Relaxed point defects in BCuSeS (Pna21)

Each is one defect in a periodic cell, named by the atoms that it adds and removes. Nearby atoms may have rearranged, and its site needn't be the most stable one. Unless it was free, the lattice is the bulk crystal's, which may come from another functional.

Cu in place of one S atom (B16Cu17S15Se16, charge -3), loosely relaxed in r2SCAN:
64
Lattice="-5.8542 -7.193 5.8594 5.8542 -7.193 5.8594 -5.8542 7.193 5.8594" pbc="T T T"
S 0.622 -2.531 2.365
S -2.3 -1.098 2.383
B -0.387 -0.973 2.873
Se -0.338 -0.755 4.996
Se -3.394 -2.846 5.062
S -3.52 -6.133 5.341
S 2.285 -6.138 5.286
S -0.62 -4.651 5.321
S -3.499 1.074 5.283
B 3.337 -4.635 5.753
B -5.401 1.028 5.821
B -2.496 2.597 5.85
B -5.416 -6.234 5.857
B 0.395 -6.221 5.917
B -2.513 -4.554 5.86
Cu 0.425 -2.762 5.994
Cu -5.365 4.424 6.009
Cu -2.503 -0.858 6.055
Cu -5.758 -2.795 6.204
Se -5.606 0.64 7.792
Se -2.604 -4.342 7.923
Se 3.368 -4.28 7.856
B -6.835 -2.531 7.937
Se -2.608 2.821 7.929
Se -5.603 -6.367 7.952
Se 0.423 -6.396 7.979
S 0.617 -9.706 8.23
S -2.32 -8.244 8.21
S 0.504 -2.589 8.232
Cu -5.003 -1.791 8.256
S -2.162 -1.022 8.272
B -3.333 -9.8 8.727
B -3.242 -2.506 8.705
B 2.497 -9.825 8.806
B -0.404 -8.129 8.753
B -0.334 -0.945 8.762
Cu -3.424 -6.345 8.929
Cu 2.615 -6.326 8.925
Cu -3.499 0.764 8.91
Cu -6.187 2.671 8.94
Cu -0.501 -4.473 8.959
Cu -6.168 -3.437 9.55
Se -3.27 -10.065 10.809
Se -0.323 -7.905 10.794
Se -9.106 -2.86 10.824
Se -3.26 -2.857 10.83
Se -0.307 -0.769 10.877
Se -6.153 -0.647 10.851
S -0.625 -11.922 11.095
S -3.518 -6.086 11.158
S -0.601 -4.63 11.16
S -6.442 -4.701 11.284
B -5.387 -6.226 11.718
B -2.467 -4.531 11.723
Cu -2.531 -8.007 11.762
Cu -8.259 -0.85 11.836
Cu -5.411 -2.643 11.87
Cu -2.507 -0.842 11.861
Se -5.35 -6.448 13.819
Se -2.537 -4.351 13.841
S -2.469 -8.45 13.962
B -3.527 -9.852 14.534
Cu -6.286 -4.454 14.744
Cu -3.165 -6.461 14.873

Cu in place of one S atom (B16Cu17S15Se16, charge -2, atomic moments summing to 0.7 μB), loosely relaxed in r2SCAN:
64
Lattice="-5.8542 -7.193 5.8594 5.8542 -7.193 5.8594 -5.8542 7.193 5.8594" pbc="T T T"
S 0.632 -2.553 2.369
S -2.294 -1.108 2.386
B -0.39 -0.991 2.894
Se -0.311 -0.755 4.992
Se -3.363 -2.866 5.059
S 2.317 -6.152 5.302
S -0.595 -4.683 5.327
S -3.476 1.041 5.313
S -3.515 -6.139 5.357
B 3.345 -4.624 5.813
B -5.387 0.97 5.794
B -2.453 2.596 5.798
B 0.433 -6.253 5.9
B -5.399 -6.215 5.89
B -2.494 -4.568 5.862
Cu 0.425 -2.775 6.006
Cu -5.373 4.44 6.008
Cu -2.456 -0.896 6.052
Cu -5.862 -2.728 6.486
B -6.752 -1.487 7.833
Se -5.652 0.561 7.797
Se -2.594 -4.358 7.93
Se 3.209 -4.386 7.915
Se -2.597 2.79 7.912
Se -5.569 -6.39 7.973
Se 0.394 -6.442 7.956
S 0.637 -9.745 8.189
S -2.306 -8.279 8.205
S 0.515 -2.575 8.242
S -2.18 -1.057 8.279
Cu -5.006 -1.798 8.639
B -3.321 -9.83 8.723
B -0.39 -8.185 8.69
B -0.354 -0.932 8.733
B 2.516 -9.839 8.801
Cu -6.398 -3.661 8.782
B -3.208 -2.564 8.792
Cu -3.372 -6.374 8.931
Cu -3.497 0.733 8.923
Cu 2.537 -6.418 8.967
Cu -0.488 -4.483 8.968
Cu -6.192 2.666 8.958
Se -0.243 -7.959 10.745
Se -3.27 -10.078 10.828
Se -9.105 -2.868 10.825
Se -6.131 -0.705 10.848
Se -3.21 -2.898 10.869
Se -0.296 -0.731 10.864
S -6.429 -4.651 11.072
S -0.594 -11.853 11.196
S -3.465 -6.144 11.169
S -0.565 -4.667 11.176
B -5.375 -6.185 11.634
B -2.434 -4.587 11.722
Cu -2.34 -8.14 11.849
Cu -5.401 -2.743 11.809
Cu -8.266 -0.866 11.827
Cu -2.466 -0.862 11.871
Se -5.502 -6.376 13.752
Se -2.514 -4.361 13.844
S -2.651 -8.26 14.069
B -3.505 -9.86 14.565
Cu -6.3 -4.392 14.836
Cu -3.411 -6.272 14.875

Cu in place of one Se atom (B16Cu17S16Se15, charge +1), relaxed in r2SCAN:
64
Lattice="-5.8542 -7.193 5.8594 5.8542 -7.193 5.8594 -5.8542 7.193 5.8594" pbc="T T T"
S 0.588 -2.498 2.38
S -2.28 -1.056 2.401
B -0.418 -0.986 2.986
Se -3.286 -2.839 4.98
Se -0.356 -0.77 5.054
S -3.549 -6.117 5.281
S 2.309 -6.132 5.285
S -0.627 -4.659 5.285
S -3.569 1.065 5.287
B -5.415 -6.161 5.702
B 0.409 -6.214 5.804
B -2.523 -4.577 5.797
B 3.346 -4.588 5.797
B -5.463 0.989 5.808
B -2.528 2.599 5.809
Cu 0.432 -2.79 6.037
Cu -5.436 -2.742 5.979
Cu -2.517 -0.817 6.006
Cu -5.443 4.437 6.013
Cu -5.762 -6.492 7.751
Se 0.323 -6.424 7.912
Se -2.668 -4.397 7.915
Se 3.331 -4.396 7.913
Se -5.528 0.759 7.917
Se -2.611 2.85 7.913
S 0.577 -9.698 8.216
S -2.399 -8.229 8.228
S 0.608 -2.554 8.244
S -5.238 -2.512 8.198
S -8.176 -1.099 8.218
S -2.307 -1.09 8.223
B -3.386 -9.805 8.746
B 2.468 -9.8 8.742
B -0.477 -8.134 8.737
B -3.357 -2.621 8.744
B -6.29 -0.981 8.745
B -0.422 -1.005 8.738
Cu 2.485 -6.376 8.929
Cu -3.62 -6.32 8.898
Cu -0.499 -4.427 8.926
Cu -3.364 0.816 8.92
Cu -6.314 2.778 8.914
Cu -6.215 -4.397 8.979
Se -0.376 -7.93 10.839
Se -6.209 -0.76 10.846
Se -3.287 -10.041 10.856
Se -9.133 -2.856 10.854
Se -3.277 -2.829 10.853
Se -0.333 -0.709 10.87
S -0.609 -11.831 11.135
S -3.59 -6.134 11.141
S -6.476 -4.708 11.165
S -0.644 -4.654 11.156
B -5.449 -6.242 11.713
B -2.543 -4.581 11.663
Cu -2.516 -8.013 11.863
Cu -5.445 -2.791 11.859
Cu -8.363 -0.828 11.864
Cu -2.473 -0.81 11.9
Se -5.521 -6.449 13.811
Se -2.62 -4.346 13.775
B -3.333 -9.847 14.615
Cu -3.346 -6.394 14.777
Cu -6.318 -4.399 14.764

Cu in place of one Se atom (B16Cu17S16Se15, charge -1), loosely relaxed in r2SCAN:
64
Lattice="-5.8542 -7.193 5.8594 5.8542 -7.193 5.8594 -5.8542 7.193 5.8594" pbc="T T T"
S 0.572 -2.509 2.44
S -2.274 -1.065 2.453
B -0.41 -0.938 3.114
Se -3.291 -2.829 4.986
Se -0.382 -0.809 5.141
S -3.541 -6.063 5.26
S 2.331 -6.13 5.295
S -0.612 -4.658 5.295
S -3.572 1.077 5.28
B 0.422 -6.21 5.807
B -5.426 -6.05 5.81
B -2.51 -4.569 5.804
B 3.377 -4.562 5.786
B -5.464 1 5.806
B -2.52 2.614 5.794
Cu -5.44 -2.75 6.005
Cu -2.567 -0.804 6.04
Cu 0.456 -2.815 6.054
Cu -5.453 4.49 6.054
Cu -5.804 -6.763 7.616
Se 0.322 -6.419 7.909
Se -2.658 -4.397 7.927
Se 3.362 -4.39 7.907
Se -5.527 0.744 7.918
Se -2.623 2.851 7.887
S 0.568 -9.691 8.194
S -2.416 -8.213 8.233
S -5.249 -2.555 8.227
S 0.626 -2.566 8.248
S -8.175 -1.096 8.216
S -2.316 -1.099 8.239
B -3.4 -9.801 8.736
B 2.461 -9.783 8.746
B -0.487 -8.133 8.728
B -6.287 -1.007 8.743
B -0.414 -0.997 8.747
Cu -6.1 -4.659 8.846
B -3.359 -2.626 8.758
Cu 2.485 -6.364 8.916
Cu -3.813 -6.299 8.869
Cu -0.498 -4.427 8.933
Cu -3.362 0.821 8.928
Cu -6.313 2.757 8.93
Se -0.377 -7.926 10.838
Se -6.21 -0.759 10.848
Se -0.276 -0.669 10.828
Se -3.286 -10.03 10.851
Se -9.137 -2.843 10.851
Se -3.257 -2.803 10.862
S -0.632 -11.782 11.039
S -3.595 -6.112 11.129
S -6.48 -4.718 11.116
S -0.636 -4.641 11.165
B -5.458 -6.242 11.718
B -2.548 -4.564 11.67
Cu -5.439 -2.81 11.828
Cu -2.523 -7.996 11.857
Cu -8.387 -0.787 11.86
Cu -2.351 -0.783 11.949
Se -5.518 -6.446 13.787
Se -2.625 -4.338 13.767
B -3.326 -9.851 14.618
Cu -6.338 -4.389 14.7
Cu -3.351 -6.381 14.776

Cu in place of one Se atom (B16Cu17S16Se15, charge -3), loosely relaxed in r2SCAN:
64
Lattice="-5.8542 -7.193 5.8594 5.8542 -7.193 5.8594 -5.8542 7.193 5.8594" pbc="T T T"
S 0.582 -2.534 2.427
S -2.301 -1.134 2.429
B -0.455 -0.975 3.011
Se -3.277 -2.846 5.005
Se -0.357 -0.804 5.075
S -3.549 -6.062 5.311
S 2.346 -6.115 5.305
S -0.6 -4.663 5.303
S -3.537 1.078 5.275
B 0.448 -6.198 5.821
B 3.408 -4.559 5.82
B -5.427 1.015 5.815
B -2.458 2.595 5.794
B -5.431 -6.036 5.911
B -2.491 -4.577 5.851
Cu -5.429 -2.755 6.019
Cu 0.47 -2.811 6.017
Cu -2.531 -0.805 6.008
Cu -5.415 4.53 6.033
Cu -5.79 -6.693 7.696
Se 0.358 -6.439 7.924
Se 3.459 -4.397 7.933
Se -2.546 -4.345 7.943
Se -5.48 0.771 7.925
Se -2.62 2.87 7.878
S 0.524 -9.717 8.204
S 0.696 -2.599 8.201
S -5.226 -2.514 8.231
S -8.136 -1.081 8.24
S -2.294 -1.091 8.202
S -2.438 -8.176 8.263
B -3.41 -9.773 8.738
B -0.495 -8.158 8.73
B -3.329 -2.597 8.74
B -0.386 -1.057 8.713
B 2.427 -9.805 8.763
B -6.24 -0.988 8.754
Cu 2.545 -6.383 8.905
Cu -3.826 -6.147 8.895
Cu -5.874 -4.637 8.866
Cu -0.417 -4.425 8.949
Cu -3.298 0.824 8.939
Cu -6.322 2.755 8.938
Se -0.347 -7.923 10.845
Se -9.098 -2.851 10.846
Se -0.273 -0.645 10.814
Se -3.26 -10.02 10.872
Se -3.23 -2.807 10.863
Se -6.2 -0.744 10.865
S -0.616 -11.786 11.053
S -3.528 -6.131 11.14
S -6.455 -4.711 11.105
S -0.611 -4.634 11.18
B -5.418 -6.243 11.684
B -2.52 -4.594 11.695
Cu -5.417 -2.797 11.828
Cu -2.484 -8.007 11.893
Cu -8.396 -0.786 11.889
Cu -2.354 -0.762 11.942
Se -5.504 -6.493 13.763
Se -2.636 -4.359 13.78
B -3.276 -9.86 14.607
Cu -6.35 -4.461 14.707
Cu -3.362 -6.385 14.819

Cu in place of one Se atom (B16Cu17S16Se15, charge -2, atomic moments summing to 0.6 μB), relaxed in r2SCAN:
64
Lattice="-5.8542 -7.193 5.8594 5.8542 -7.193 5.8594 -5.8542 7.193 5.8594" pbc="T T T"
S 0.562 -2.529 2.432
S -2.307 -1.104 2.437
B -0.451 -0.961 3.05
Se -3.292 -2.84 4.996
Se -0.383 -0.806 5.095
S -3.552 -6.068 5.279
S 2.325 -6.12 5.299
S -0.619 -4.66 5.298
S -3.564 1.076 5.279
B 0.421 -6.204 5.811
B -5.438 -6.05 5.845
B -2.514 -4.575 5.828
B 3.383 -4.56 5.802
B -5.456 1.007 5.809
B -2.5 2.606 5.794
Cu 0.446 -2.808 6.038
Cu -5.44 -2.748 6.01
Cu -2.557 -0.807 6.025
Cu -5.442 4.508 6.042
Cu -5.807 -6.736 7.639
Se 0.324 -6.432 7.911
Se -2.599 -4.367 7.937
Se 3.401 -4.398 7.921
Se -5.52 0.754 7.919
Se -2.639 2.859 7.884
S 0.528 -9.708 8.203
S 0.655 -2.576 8.225
S -5.244 -2.538 8.228
S -8.164 -1.087 8.222
S -2.317 -1.092 8.222
S -2.443 -8.19 8.254
B -3.421 -9.786 8.735
B -0.507 -8.147 8.728
B -3.351 -2.613 8.749
B -6.272 -1.002 8.745
B -0.409 -1.023 8.727
B 2.426 -9.794 8.757
Cu -5.996 -4.667 8.842
Cu 2.49 -6.376 8.91
Cu -3.86 -6.19 8.879
Cu -0.448 -4.424 8.943
Cu -3.353 0.821 8.934
Cu -6.332 2.749 8.933
Se -0.367 -7.925 10.84
Se -9.127 -2.847 10.846
Se -0.289 -0.659 10.824
Se -3.29 -10.03 10.857
Se -3.261 -2.808 10.862
Se -6.216 -0.753 10.853
S -0.632 -11.781 11.045
S -3.574 -6.121 11.131
S -6.48 -4.716 11.105
S -0.632 -4.636 11.172
B -5.452 -6.245 11.697
B -2.547 -4.578 11.676
Cu -5.444 -2.81 11.832
Cu -2.514 -8.003 11.864
Cu -8.399 -0.791 11.878
Cu -2.381 -0.781 11.94
Se -5.52 -6.466 13.773
Se -2.642 -4.342 13.768
B -3.306 -9.855 14.61
Cu -6.363 -4.429 14.702
Cu -3.357 -6.375 14.789

B in place of one S atom (B17Cu16S15Se16, charge +1), relaxed in r2SCAN:
64
Lattice="-5.8542 -7.193 5.8594 5.8542 -7.193 5.8594 -5.8542 7.193 5.8594" pbc="T T T"
S 0.628 -2.521 2.36
S -2.322 -1.088 2.383
B -0.415 -0.978 2.897
Se -0.344 -0.757 4.987
Se -3.342 -2.863 5.064
S -3.535 -6.138 5.304
S 2.311 -6.13 5.313
S -0.619 -4.683 5.315
S -3.531 1.069 5.301
B -5.423 -6.242 5.825
B 0.417 -6.227 5.822
B 3.343 -4.584 5.818
B -2.489 2.626 5.773
B -2.521 -4.583 5.851
B -5.427 0.959 5.859
Cu 0.435 -2.775 5.992
Cu -2.491 -0.838 6.01
Cu -5.427 4.419 6.004
Cu -5.523 -2.921 6.462
Se -5.522 -6.427 7.921
Se -2.591 -4.329 7.942
Se 3.288 -4.332 7.923
Se -5.504 0.701 7.948
Se -2.576 2.838 7.9
Se 0.341 -6.456 7.963
S 0.612 -9.742 8.247
S 0.597 -2.538 8.217
S -8.21 -1.061 8.239
S -2.303 -1.044 8.23
S -2.293 -8.263 8.254
B -5.111 -2.257 8.353
B -3.333 -9.812 8.737
Cu -6.153 -4.122 8.737
B -3.452 -2.542 8.69
B -6.337 -1.085 8.71
B -0.425 -0.981 8.722
B 2.5 -9.821 8.79
B -0.415 -8.206 8.788
Cu -3.359 -6.364 8.931
Cu 2.496 -6.359 8.93
Cu -3.358 0.842 8.946
Cu -6.273 2.779 8.946
Cu -0.446 -4.437 8.955
Se -3.261 -10.042 10.844
Se -9.133 -2.839 10.846
Se -0.347 -0.764 10.846
Se -0.28 -8.018 10.939
Se -3.292 -2.857 10.852
Se -6.19 -0.786 10.868
S -6.448 -4.646 11.058
S -0.608 -11.879 11.161
S -3.52 -6.14 11.157
S -0.61 -4.69 11.175
B -5.418 -6.202 11.636
B -2.507 -4.581 11.666
Cu -2.474 -8.032 11.868
Cu -5.408 -2.785 11.902
Cu -8.339 -0.837 11.883
Cu -2.505 -0.847 11.873
Se -5.525 -6.426 13.754
Se -2.578 -4.357 13.81
B -3.379 -9.797 14.601
Cu -3.396 -6.346 14.804
Cu -6.291 -4.429 14.814

B in place of one S atom (B17Cu16S15Se16, charge -1), loosely relaxed in r2SCAN:
64
Lattice="-5.8542 -7.193 5.8594 5.8542 -7.193 5.8594 -5.8542 7.193 5.8594" pbc="T T T"
S 0.616 -2.534 2.352
S -2.333 -1.098 2.377
B -0.427 -0.995 2.875
Se -0.346 -0.753 4.969
Se -3.371 -2.862 5.057
S -3.551 -6.134 5.3
S 2.288 -6.136 5.303
S -0.626 -4.666 5.307
S -3.527 1.076 5.287
B -5.443 -6.251 5.815
B 0.395 -6.223 5.844
B 3.322 -4.601 5.815
B -5.431 0.96 5.847
B -2.486 2.629 5.76
B -2.521 -4.575 5.856
Cu 0.433 -2.768 5.992
Cu -2.495 -0.842 5.999
Cu -5.419 4.411 5.986
Cu -5.532 -3.07 6.54
Se -5.557 -6.439 7.907
Se 3.24 -4.359 7.907
Se -2.565 -4.316 7.926
Se -5.499 0.759 7.923
Se -2.567 2.85 7.883
Se 0.339 -6.452 7.964
S 0.6 -9.727 8.23
S 0.62 -2.518 8.213
S -8.141 -1.061 8.239
S -2.292 -1.048 8.226
S -2.319 -8.25 8.251
B -5.119 -2.313 8.376
B -3.341 -9.806 8.731
Cu -6.145 -4.118 8.663
B -3.451 -2.539 8.692
B -0.418 -0.967 8.709
B 2.478 -9.829 8.789
B -0.425 -8.189 8.796
B -6.182 -1.055 8.752
Cu 2.499 -6.375 8.935
Cu -3.392 -6.322 8.893
Cu -0.431 -4.415 8.937
Cu -3.346 0.845 8.935
Cu -6.287 2.764 8.943
Se -3.264 -10.046 10.837
Se -3.295 -2.865 10.831
Se -9.123 -2.834 10.828
Se -0.353 -0.775 10.831
Se -0.265 -8.021 10.916
Se -6.21 -0.743 10.879
S -6.446 -4.64 11.03
S -0.64 -11.912 11.125
S -3.518 -6.137 11.135
S -0.615 -4.689 11.158
B -5.416 -6.194 11.613
B -2.509 -4.575 11.67
Cu -2.449 -8.036 11.868
Cu -5.419 -2.764 11.871
Cu -2.521 -0.858 11.863
Cu -8.345 -0.823 11.882
Se -5.499 -6.42 13.735
Se -2.586 -4.352 13.799
B -3.335 -9.783 14.578
Cu -3.356 -6.371 14.797
Cu -6.29 -4.435 14.788

B in place of one S atom (B17Cu16S15Se16, charge -3), loosely relaxed in r2SCAN:
64
Lattice="-5.8542 -7.193 5.8594 5.8542 -7.193 5.8594 -5.8542 7.193 5.8594" pbc="T T T"
S 0.611 -2.567 2.382
S -2.316 -1.107 2.383
B -0.418 -1.012 2.883
Se -0.357 -0.741 4.998
Se -3.367 -2.852 5.054
S -3.529 -6.134 5.332
S 2.307 -6.099 5.339
S -0.62 -4.642 5.333
S -3.519 1.082 5.305
B -5.428 -6.199 5.839
B 3.373 -4.591 5.839
B -5.428 1.021 5.831
B -2.478 2.611 5.822
B -2.506 -4.568 5.866
B 0.394 -6.196 5.983
Cu 0.418 -2.748 6.013
Cu -5.376 4.444 6.004
Cu -2.5 -0.853 6.051
Cu -5.545 -2.586 6.379
Se -5.549 0.627 7.839
Se -5.556 -6.434 7.944
Se -2.552 -4.367 7.94
Se 3.277 -4.37 7.931
Se -2.603 2.816 7.935
Se 0.378 -6.385 8.024
B -6.199 -1.405 8.066
S 0.6 -9.702 8.236
S -2.338 -8.267 8.236
S 0.617 -2.514 8.232
S -2.293 -1.105 8.268
B -5.171 -2.552 8.417
B -3.555 -2.69 8.697
B -0.429 -0.954 8.744
B -3.343 -9.822 8.755
B 2.477 -9.824 8.806
B -0.429 -8.137 8.763
Cu -3.388 -6.353 8.925
Cu -6.14 -4.247 8.885
Cu -6.279 2.648 8.942
Cu 2.553 -6.391 8.964
Cu -0.438 -4.368 8.979
Cu -3.429 0.767 8.957
Se -0.349 -7.915 10.818
Se -9.086 -2.829 10.838
Se -3.273 -10.043 10.856
Se -3.289 -2.847 10.869
Se -0.337 -0.741 10.865
Se -6.14 -0.618 10.927
S -0.593 -11.835 11.168
S -3.556 -6.085 11.155
S -6.462 -4.645 11.151
S -0.622 -4.63 11.18
B -5.445 -6.177 11.684
B -2.52 -4.532 11.717
Cu -2.548 -7.99 11.799
Cu -5.447 -2.679 11.86
Cu -8.258 -0.829 11.875
Cu -2.505 -0.836 11.866
Se -5.457 -6.422 13.798
Se -2.59 -4.361 13.828
S -2.29 -8.325 14.007
B -3.333 -9.81 14.555
Cu -3.282 -6.429 14.838
Cu -6.3 -4.421 14.803

B in place of one S atom (B17Cu16S15Se16, charge -2, atomic moments summing to 0.6 μB), loosely relaxed in r2SCAN:
64
Lattice="-5.8542 -7.193 5.8594 5.8542 -7.193 5.8594 -5.8542 7.193 5.8594" pbc="T T T"
S 0.616 -2.53 2.352
S -2.325 -1.092 2.373
B -0.424 -0.99 2.874
Se -3.367 -2.855 5.04
Se -0.349 -0.757 4.976
S -3.55 -6.135 5.302
S 2.289 -6.129 5.3
S -0.625 -4.661 5.306
S -3.522 1.08 5.288
B -5.444 -6.242 5.82
B -2.522 -4.57 5.847
B 3.33 -4.602 5.816
B -5.431 0.977 5.84
B -2.469 2.618 5.776
B 0.39 -6.222 5.857
Cu 0.431 -2.768 6
Cu -2.5 -0.841 6.009
Cu -5.412 4.411 5.983
Cu -5.511 -3.077 6.51
Se -5.562 -6.428 7.916
Se 3.25 -4.358 7.91
Se -2.564 -4.322 7.918
Se -5.517 0.768 7.907
Se -2.569 2.852 7.896
Se 0.344 -6.437 7.955
S 0.602 -9.714 8.226
S -2.327 -8.245 8.247
S 0.62 -2.518 8.219
S -8.142 -1.066 8.234
S -2.301 -1.065 8.232
B -5.142 -2.355 8.354
B -3.341 -9.803 8.736
Cu -6.147 -4.127 8.689
B -3.505 -2.57 8.66
B -6.179 -1.107 8.678
B -0.43 -0.969 8.718
B 2.486 -9.824 8.787
B -0.427 -8.167 8.796
Cu 2.501 -6.374 8.935
Cu -3.397 -6.319 8.902
Cu -0.435 -4.412 8.936
Cu -3.363 0.83 8.928
Cu -6.281 2.767 8.939
Se -3.264 -10.04 10.842
Se -3.281 -2.871 10.848
Se -9.109 -2.839 10.832
Se -0.353 -0.77 10.841
Se -0.264 -8.002 10.894
Se -6.202 -0.733 10.873
S -0.638 -11.905 11.124
S -3.521 -6.134 11.147
S -6.443 -4.656 11.063
S -0.618 -4.679 11.154
B -5.422 -6.198 11.634
B -2.506 -4.565 11.699
Cu -2.445 -8.029 11.866
Cu -5.415 -2.759 11.86
Cu -2.524 -0.856 11.861
Cu -8.334 -0.825 11.879
Se -5.498 -6.425 13.756
Se -2.582 -4.356 13.804
B -3.331 -9.788 14.577
Cu -3.351 -6.379 14.802
Cu -6.286 -4.426 14.784

B in place of one Se atom (B17Cu16S16Se15, charge -1), loosely relaxed in r2SCAN:
64
Lattice="-5.8542 -7.193 5.8594 5.8542 -7.193 5.8594 -5.8542 7.193 5.8594" pbc="T T T"
S -2.312 -1.05 2.34
S 0.627 -2.468 2.354
B -0.35 -0.802 2.744
Se -0.313 -0.718 4.943
Se -3.269 -2.821 4.995
S 2.326 -6.103 5.302
S -0.612 -4.651 5.294
S -3.52 1.076 5.298
S -3.568 -6.105 5.385
B 0.431 -6.189 5.818
B -2.507 -4.565 5.842
B 3.392 -4.574 5.831
B -5.418 0.992 5.822
B -2.464 2.62 5.806
Cu -5.423 -2.778 6.015
Cu 0.449 -2.739 5.968
Cu -2.441 -0.819 5.997
Cu -5.416 4.423 5.998
B -5.491 -6.247 6.062
B -5.625 -6.607 7.748
Se 0.354 -6.413 7.923
Se 3.424 -4.383 7.942
Se -2.547 -4.327 7.941
Se -5.492 0.773 7.926
Se -2.557 2.877 7.913
S 0.576 -9.699 8.236
S 0.681 -2.552 8.195
S -5.22 -2.516 8.239
S -8.145 -1.063 8.241
S -2.282 -1.063 8.216
S -2.397 -8.17 8.269
B -3.36 -9.771 8.729
B 2.502 -9.77 8.743
Cu -5.968 -4.808 8.734
B -3.323 -2.593 8.739
B -0.463 -8.124 8.755
Cu -3.916 -6.159 8.836
B -6.25 -0.973 8.758
B -0.378 -1.002 8.757
Cu 2.507 -6.351 8.934
Cu -0.403 -4.398 8.941
Cu -3.329 0.847 8.934
Cu -6.275 2.811 8.927
Se -3.265 -2.834 10.849
Se -0.314 -0.768 10.83
Se -3.246 -10.032 10.854
Se -0.341 -7.933 10.86
Se -9.096 -2.838 10.857
Se -6.189 -0.736 10.861
S -3.531 -6.115 11.135
S -6.443 -4.675 11.123
S -0.6 -11.893 11.183
S -0.605 -4.663 11.16
B -5.42 -6.219 11.69
B -2.506 -4.574 11.678
Cu -2.475 -0.817 11.839
Cu -2.496 -8.008 11.877
Cu -5.423 -2.771 11.868
Cu -8.344 -0.812 11.892
Se -5.488 -6.453 13.782
Se -2.595 -4.34 13.788
B -3.283 -9.827 14.629
Cu -6.28 -4.449 14.824
Cu -3.371 -6.356 14.877

B in place of one Se atom (B17Cu16S16Se15, charge -3), loosely relaxed in r2SCAN:
64
Lattice="-5.8542 -7.193 5.8594 5.8542 -7.193 5.8594 -5.8542 7.193 5.8594" pbc="T T T"
S 0.757 -2.357 2.392
B 0.382 -0.498 2.851
Se -0.258 -0.664 4.907
Se -3.292 -2.86 4.994
S -3.546 -6.099 5.348
S 2.323 -6.108 5.299
S -0.604 -4.627 5.3
S -3.517 1.064 5.273
B 0.431 -6.179 5.811
B -2.512 -4.58 5.837
B -5.406 0.991 5.815
B -2.461 2.605 5.786
B 3.381 -4.566 5.853
Cu -2.421 -0.861 5.932
Cu -5.419 -2.786 6.034
Cu 0.447 -2.68 5.957
B -5.433 -6.15 6.113
Cu -5.412 4.466 6.053
B -5.608 -6.446 7.732
Se 0.319 -6.438 7.904
Se 3.34 -4.37 7.95
Se -5.525 0.795 7.925
Se -2.579 2.799 7.891
Se -2.617 -4.395 7.962
S 0.509 -9.791 8.226
S 3.409 -8.355 8.242
S -2.282 -8.263 8.239
S 0.624 -2.545 8.2
S -8.178 -1.064 8.226
S -2.32 -1.101 8.185
S -5.273 -2.531 8.253
B -3.277 -9.826 8.707
B 2.391 -9.793 8.672
B -0.439 -8.208 8.712
B -3.363 -2.628 8.741
B -6.267 -0.974 8.741
Cu -6.134 -4.755 8.784
B -0.43 -1.015 8.783
Cu 2.501 -6.41 8.897
Cu -3.946 -6.205 8.906
Cu -0.444 -4.419 8.936
Cu -3.354 0.797 8.937
Cu -6.258 2.96 8.916
Se -3.239 -10.047 10.849
Se -0.321 -7.945 10.848
Se -9.113 -2.85 10.84
Se -3.258 -2.831 10.848
Se -6.194 -0.733 10.846
Se -0.324 -0.74 10.846
S -3.528 -6.11 11.144
S -6.447 -4.675 11.115
S -0.615 -11.869 11.181
S -0.59 -4.65 11.166
B -5.418 -6.223 11.733
B -2.504 -4.585 11.686
Cu -5.426 -2.778 11.848
Cu -2.483 -8.013 11.854
Cu -8.353 -0.813 11.881
Cu -2.48 -0.815 11.909
Se -5.51 -6.459 13.812
Se -2.599 -4.368 13.781
B -3.349 -9.827 14.599
Cu -6.336 -4.493 14.845
Cu -3.373 -6.363 14.851

B in place of one Se atom (B17Cu16S16Se15, charge -2, atomic moments summing to 0.6 μB), loosely relaxed in r2SCAN:
64
Lattice="-5.8542 -7.193 5.8594 5.8542 -7.193 5.8594 -5.8542 7.193 5.8594" pbc="T T T"
S 0.753 -2.357 2.386
B 0.303 -0.538 2.871
Se -0.282 -0.672 4.909
Se -3.3 -2.861 4.99
S 2.319 -6.107 5.292
S -0.616 -4.631 5.291
S -3.518 1.061 5.273
S -3.563 -6.106 5.354
B 0.426 -6.178 5.807
B -2.521 -4.579 5.84
B 3.376 -4.573 5.842
B -5.405 0.998 5.825
B -2.469 2.604 5.787
Cu -2.444 -0.87 5.947
Cu -5.423 -2.777 6.024
Cu 0.439 -2.693 5.959
Cu -5.41 4.459 6.048
B -5.468 -6.172 6.064
B -5.607 -6.491 7.712
Se 0.313 -6.424 7.902
Se 3.369 -4.391 7.942
Se -5.517 0.799 7.935
Se -2.575 2.815 7.888
Se -2.609 -4.387 7.958
S 0.488 -9.771 8.233
S 3.394 -8.341 8.239
S -5.244 -2.515 8.24
S 0.644 -2.546 8.205
S -8.162 -1.071 8.227
S -2.297 -1.102 8.193
S -2.318 -8.23 8.25
B -3.284 -9.82 8.719
B 2.376 -9.783 8.674
B -0.451 -8.171 8.727
Cu -6.04 -4.733 8.781
B -3.346 -2.625 8.751
B -6.264 -0.966 8.751
B -0.407 -1.005 8.781
Cu 2.482 -6.399 8.897
Cu -3.912 -6.283 8.866
Cu -0.435 -4.413 8.942
Cu -3.34 0.796 8.932
Cu -6.265 2.95 8.913
Se -9.109 -2.848 10.844
Se -3.246 -10.045 10.853
Se -0.327 -7.929 10.851
Se -3.26 -2.826 10.855
Se -6.195 -0.733 10.851
Se -0.328 -0.743 10.858
S -6.437 -4.68 11.129
S -0.619 -11.867 11.177
S -3.522 -6.113 11.151
S -0.589 -4.645 11.17
B -5.41 -6.224 11.721
B -2.5 -4.577 11.687
Cu -2.482 -8.017 11.861
Cu -5.427 -2.771 11.859
Cu -8.353 -0.815 11.879
Cu -2.488 -0.809 11.908
Se -5.498 -6.458 13.801
Se -2.606 -4.356 13.78
B -3.311 -9.839 14.61
Cu -6.334 -4.493 14.84
Cu -3.371 -6.367 14.851
